Relaxed surfaces of TiSnCs2W2O16As2 (P3)

Miller indices refer to the conventional cell with roughly a = 5.3 Å, c = 18.1 Å. A slab's termination, or an adsorbate's site, needn't be the most stable one. Unless it was free, the lattice is the bulk crystal's, which may come from another functional.

A (0001) slab (4 As, 4 Cs, 32 O, 2 Sn, 2 Ti and 4 W atoms), relaxed in r2SCAN with the first 24 atoms held:
48
Lattice="5.2601 0 0 0 9.1108 0 0 0 34.4937" pbc="T T F"
O 0.628 1.454 13.772
O 3.575 3.284 13.772
O 1.057 4.373 13.772
O 3.258 6.009 13.772
O 0.945 7.84 13.772
O 3.687 8.928 13.772
W 0 3.037 14.321
W 2.63 7.592 14.321
O 0 3.037 16.054
O 2.63 7.592 16.054
Cs 0 0 17.311
Cs 2.63 4.555 17.311
O 2.63 1.518 18.218
O 0 6.074 18.218
As 2.63 1.518 19.855
As 0 6.074 19.855
O 3.687 0.325 20.465
O 1.068 1.2 20.465
O 3.135 3.03 20.465
O 1.057 4.881 20.465
O 3.698 5.755 20.465
O 0.505 7.586 20.465
Ti 0 0 21.467
Ti 2.63 4.555 21.467
Cs 5.253 9.106 8.388
O 2.621 1.385 9.121
O 0.021 6.216 9.121
As 0 6.09 10.74
As 2.632 1.504 10.752
O 1.71 0.205 11.396
O 4.232 1.367 11.358
O 1.961 2.943 11.38
O 4.364 4.773 11.382
O 1.571 5.963 11.426
O 4.568 7.527 11.408
Sn 2.633 4.561 12.357
Sn 5.257 9.106 12.406
O 4.286 7.894 22.739
O 4.668 1.44 22.773
O 1.683 3.338 22.804
O 4.171 4.318 22.771
O 2.075 5.987 22.781
O 1.52 8.898 22.775
W 0.002 3.02 23.321
W 2.627 7.608 23.322
O 5.24 3.117 25.072
O 2.659 7.515 25.06
Cs 2.623 4.577 25.629

A (0001) slab (2 As, 2 Cs, 16 O, 1 Sn, 1 Ti and 2 W atoms), relaxed in r2SCAN with the first 11 atoms held:
24
Lattice="5.2601 0 0 -2.6301 4.5554 0 0 0 33.2276" pbc="T T F"
O 0.628 1.454 13.772
O -1.685 3.284 13.772
O 1.057 4.373 13.772
W 0 3.037 14.321
O 0 3.037 16.054
Cs 0 0 17.311
O 2.63 1.518 18.218
As 2.63 1.518 19.855
O 3.687 0.325 20.465
O 1.068 1.2 20.465
O 3.135 3.03 20.465
Cs 0 0 8.581
O 2.63 1.518 9.082
As 2.63 1.518 10.749
O 1.653 0.225 11.29
O 4.238 1.319 11.29
O 1.999 3.011 11.29
Sn 0 0 12.473
Ti 0 0 21.543
O -0.576 1.44 22.729
O 1.671 3.337 22.729
O -1.095 4.334 22.729
W 0 3.037 23.328
O 0 3.037 25.035

A (01-14) slab (8 As, 8 Cs, 64 O, 4 Sn, 4 Ti and 8 W atoms), relaxed in r2SCAN with the first 40 atoms held:
96
Lattice="5.2601 0 0 0 25.693 0 0 0 28.8226" pbc="T T F"
O 1.057 10.702 12.078
O 4.16 23.517 12.17
W 0 12.036 12.631
Cs 0 3.406 12.697
O 1.593 7.91 12.697
Cs 0 16.298 12.651
W 0 24.829 12.684
O 3.575 11.474 12.845
O 3.698 20.901 12.78
Sn 2.63 9.618 12.91
Ti 2.63 22.459 12.915
O 1.67 24.217 12.866
As 0 7.369 13.017
As 0 20.246 12.988
O 1.057 21.521 13.397
O 4.328 8.721 13.503
O 0.628 12.772 14.136
O 0 19.091 14.149
O 0 6.215 14.179
O 4.69 25.568 14.209
O 2.63 16.489 14.613
O 2.63 3.59 14.665
O 3.135 22.834 14.701
O 1.97 9.995 14.77
O 3.687 13.933 15.29
O 1.53 1.054 15.382
W 2.63 15.267 15.842
W 2.63 2.367 15.896
Cs 2.63 6.637 15.908
O 4.223 11.14 15.908
Cs 2.63 19.529 15.862
O 1.068 24.132 15.992
O 4.3 1.755 16.078
Sn 0 12.848 16.121
O 0.945 14.704 16.057
Ti 0 25.689 16.127
As 2.63 10.6 16.229
As 2.63 23.476 16.199
O 3.687 24.752 16.608
O 1.697 11.952 16.715
O 2.743 10.165 8.278
O 2.923 16.044 8.342
O 2.243 3.236 8.405
O 2.572 23.065 8.356
O 3.872 7.549 8.735
O 1.394 20.443 8.814
W 2.732 8.814 9.341
Cs 2.543 0.525 9.433
O 1.045 8.2 9.424
Cs 2.686 13.363 9.366
W 2.563 21.69 9.396
O 4.333 4.707 9.464
O 1.101 17.83 9.469
O 4.21 21 9.466
As 2.653 17.027 9.618
O 3.731 18.41 9.639
As 2.68 4.141 9.693
Sn 0.011 6.411 9.716
Ti 0.061 19.303 9.714
O 1.833 5.678 9.816
O 3.248 9.447 10.941
O 2.078 22.271 11.028
O 2.674 16.312 11.115
O 2.631 3.375 11.167
O 5.258 0.352 11.438
O 0.003 13.247 11.385
O 0.484 19.594 11.49
O 4.618 6.773 11.56
O 2.632 9.44 17.39
O 3.202 16.05 17.376
O 2.627 22.322 17.366
O 2.109 3.153 17.467
O 0.487 0.437 17.862
O 0.304 6.28 17.94
O 4.556 13.372 17.914
O 4.891 19.187 17.934
Cs 0.011 22.426 19.136
Cs 5.252 9.487 19.151
O 1.102 17.007 19.158
O 3.719 1.579 19.329
Ti 2.544 3.031 19.28
O 4.069 4.196 19.294
O 1.567 14.217 19.29
Sn 2.716 15.825 19.331
W 5.14 18.327 19.431
As 5.252 0.805 19.47
W 0.108 5.457 19.467
As 5.231 13.581 19.48
O 1.079 2.044 19.924
O 1.657 4.606 19.935
O 3.587 17.523 19.989
O 4.271 14.863 20.121
O 5.256 12.215 20.346
O 5.219 25.164 20.385
O 4.958 6.667 20.63
O 0.382 19.505 20.586

A (11-20) slab (8 As, 8 Cs, 64 O, 4 Sn, 4 Ti and 8 W atoms), relaxed in r2SCAN with the first 40 atoms held:
96
Lattice="9.1108 0 0 0 18.1137 0 0 0 26.4384" pbc="T T F"
O 5.993 1.269 11.35
O 2.977 8.006 11.26
W 7.592 1.83 11.92
O 7.592 3.565 11.92
Cs 4.555 4.831 11.92
O 1.518 5.76 11.92
As 1.518 7.398 11.92
Sn 4.555 9.06 11.92
W 7.592 10.962 11.92
O 7.592 12.695 11.92
Cs 4.555 13.953 11.92
O 1.518 14.859 11.92
As 1.518 16.497 11.92
Ti 4.555 18.108 11.92
O 3.03 17.106 12.425
O 6.009 10.414 12.548
O 3.284 10.414 12.865
O 8.928 10.414 12.977
O 0.325 17.106 12.977
O 5.755 17.106 12.988
O 4.33 1.269 13.45
O 1.361 8.006 13.513
O 7.898 1.269 13.59
O 4.773 8.006 13.618
O 7.532 8.006 13.89
O 1.438 1.269 13.98
W 3.037 1.83 14.55
O 3.037 3.565 14.55
Cs 0 4.831 14.55
O 6.074 5.76 14.55
As 6.074 7.398 14.55
Sn 0 9.06 14.55
W 3.037 10.962 14.55
O 3.037 12.695 14.55
Cs 0 13.953 14.55
O 6.074 14.859 14.55
As 6.074 16.497 14.55
Ti 0 18.108 14.55
O 7.586 17.106 15.055
O 1.454 10.414 15.179
O 3.426 10.39 7.496
O 4.095 1.397 7.996
O 1.246 0.932 8.538
O 1.752 8.163 8.489
O 4.661 8.12 8.578
O 7.538 8.283 8.588
O 7.657 17.421 8.695
W 3.166 9.411 8.854
W 2.864 1.686 9.147
O 2.665 3.403 9.315
O 6.263 5.93 9.266
As 6.119 7.55 9.32
Cs 9.107 4.843 9.408
Sn 0.123 9.045 9.381
O 1.566 10.401 9.549
Cs 0.297 13.478 9.485
Ti 9.088 0.106 9.622
O 6.977 15.074 10.084
As 6.817 16.698 10.082
O 4.151 10.166 10.231
O 7.954 10.499 10.223
O 1.243 17.046 10.321
O 5.187 17.121 10.36
O 8.95 1.68 10.653
O 3.377 1.043 10.777
O 6.037 8.094 10.947
O 0.166 7.973 11.05
O 7.839 17.611 11.124
O 4.797 17.079 15.529
O 7.818 10.201 15.648
O 1.287 17.204 15.566
O 3.226 7.685 15.735
O 4.327 10.488 15.722
O 8.664 1.082 16.162
O 3.465 1.376 16.22
O 5.979 7.935 16.173
O 0.464 7.954 16.219
O 6.02 1.269 16.808
As 1.945 7.414 16.87
Sn 4.387 8.871 16.949
Cs 4.577 4.497 16.957
Ti 4.735 18.06 17.077
O 6.938 12.382 17.245
Cs 4.49 14.067 17.208
O 1.597 15.069 17.244
As 1.499 16.697 17.204
O 1.836 5.857 17.343
W 7.25 10.676 17.328
W 7.635 0.433 17.527
O 2.997 17.382 17.755
O 0.046 17.299 17.949
O 6.195 17.253 17.908
O 2.72 8.514 18.042
O 5.704 9.854 18.047
O 8.522 10.445 18.442
O 7.824 1.466 18.855

A (11-22) slab (10 As, 10 Cs, 80 O, 5 Sn, 5 Ti and 10 W atoms), relaxed in r2SCAN with the first 50 atoms held:
120
Lattice="9.1108 0 0 0 18.862 0 0 0 30.3027" pbc="T T F"
Sn 4.555 9.434 12.712
Ti 0 18.857 12.714
O 6.009 10.909 12.938
As 1.518 7.838 13.175
O 3.284 10.997 13.241
As 6.074 17.309 13.164
O 8.928 11.029 13.349
O 7.586 18.035 13.479
O 1.518 6.265 13.632
O 6.074 15.737 13.62
O 8.886 1.646 13.828
Cs 4.555 5.373 13.891
Cs 0 14.866 13.873
O 3.343 1.685 13.963
O 1.2 18.192 14.019
O 4.881 18.189 14.009
O 7.592 4.157 14.244
O 3.037 13.659 14.224
O 5.993 1.793 14.337
O 1.361 8.866 14.536
O 4.773 8.895 14.636
W 7.592 2.491 14.728
W 3.037 11.994 14.707
O 7.532 8.971 14.897
Ti 4.555 0.728 15.24
Sn 0 10.167 15.238
O 1.454 11.643 15.463
As 6.074 8.571 15.701
As 1.518 18.043 15.689
O 7.84 11.731 15.767
O 4.373 11.762 15.875
O 3.03 18.769 16.004
O 1.518 16.47 16.146
O 6.074 6.999 16.158
O 4.33 2.379 16.354
Cs 0 6.107 16.417
Cs 4.555 15.6 16.399
O 0.325 0.061 16.534
O 5.755 0.064 16.545
O 7.898 2.418 16.488
O 7.592 14.392 16.749
O 3.037 4.891 16.77
O 1.438 2.527 16.863
O 5.917 9.6 17.061
O 0.217 9.629 17.162
W 7.592 12.728 17.233
W 3.037 3.224 17.254
O 2.977 9.705 17.423
Ti 0 1.462 17.766
Sn 4.555 10.9 17.763
O 3.383 9.399 8.137
O 8.8 0.072 8.709
O 5.857 0.132 9.129
O 7.65 2.558 9.145
W 7.566 0.884 9.565
O 1.69 7.593 9.683
W 3.149 8.837 9.716
O 1.289 15.604 9.674
O 4.648 7.539 9.828
O 7.532 7.696 9.808
O 1.61 10.014 10.201
O 3.054 17.714 10.153
Sn 0.093 8.733 10.311
Cs 2.625 12.98 10.39
Ti 4.644 18.49 10.384
As 6.108 7.211 10.702
O 7.933 10.344 10.673
O 4.156 9.992 10.787
As 1.857 16.549 10.872
Cs 9.024 4.587 11.014
O 6.227 5.642 11.121
O 4.292 1.246 11.212
O 7.903 0.792 11.356
O 5.683 17.532 11.519
O 0.6 17.612 11.518
O 1.406 1.281 11.848
O 7.638 12.958 11.777
O 2.878 3.678 11.964
O 6.019 8.187 12.112
W 2.968 1.978 12.244
O 0.152 8.177 12.221
W 7.595 11.287 12.166
O 2.567 15.816 12.161
O 2.972 8.2 12.356
O 6.015 12.383 17.984
As 1.539 9.177 18.148
As 6.073 18.684 18.184
O 1.561 7.572 18.507
O 8.869 12.515 18.512
O 7.517 0.608 18.641
O 3.278 12.272 18.614
O 6.063 17.111 18.644
Cs 4.522 6.728 18.698
Cs 0.01 16.466 18.805
O 4.764 0.606 19.011
O 1.249 0.819 19.013
O 8.654 2.924 19.025
O 3.45 3.206 18.999
O 7.765 9.68 19.326
O 6.004 3.199 19.491
O 1.406 10.04 19.634
O 2.319 14.788 19.561
O 5.014 10.296 19.678
Sn 8.954 11.206 20.044
W 2.671 13.159 20.078
Ti 4.675 2.017 20.157
W 7.56 2.661 20.466
As 6.466 9.879 20.456
As 1.443 0.813 20.725
Cs 8.772 6.889 20.92
O 1.158 12.442 20.91
O 2.951 1.611 21.049
Cs 4.127 16.689 21.122
O 6.138 1.563 21.242
O 7.294 11.261 21.212
O 1.528 18.127 21.246
O 9.106 1.606 21.27
O 3.912 13.347 21.256
O 7.742 4.065 21.433
O 6.286 8.539 21.373
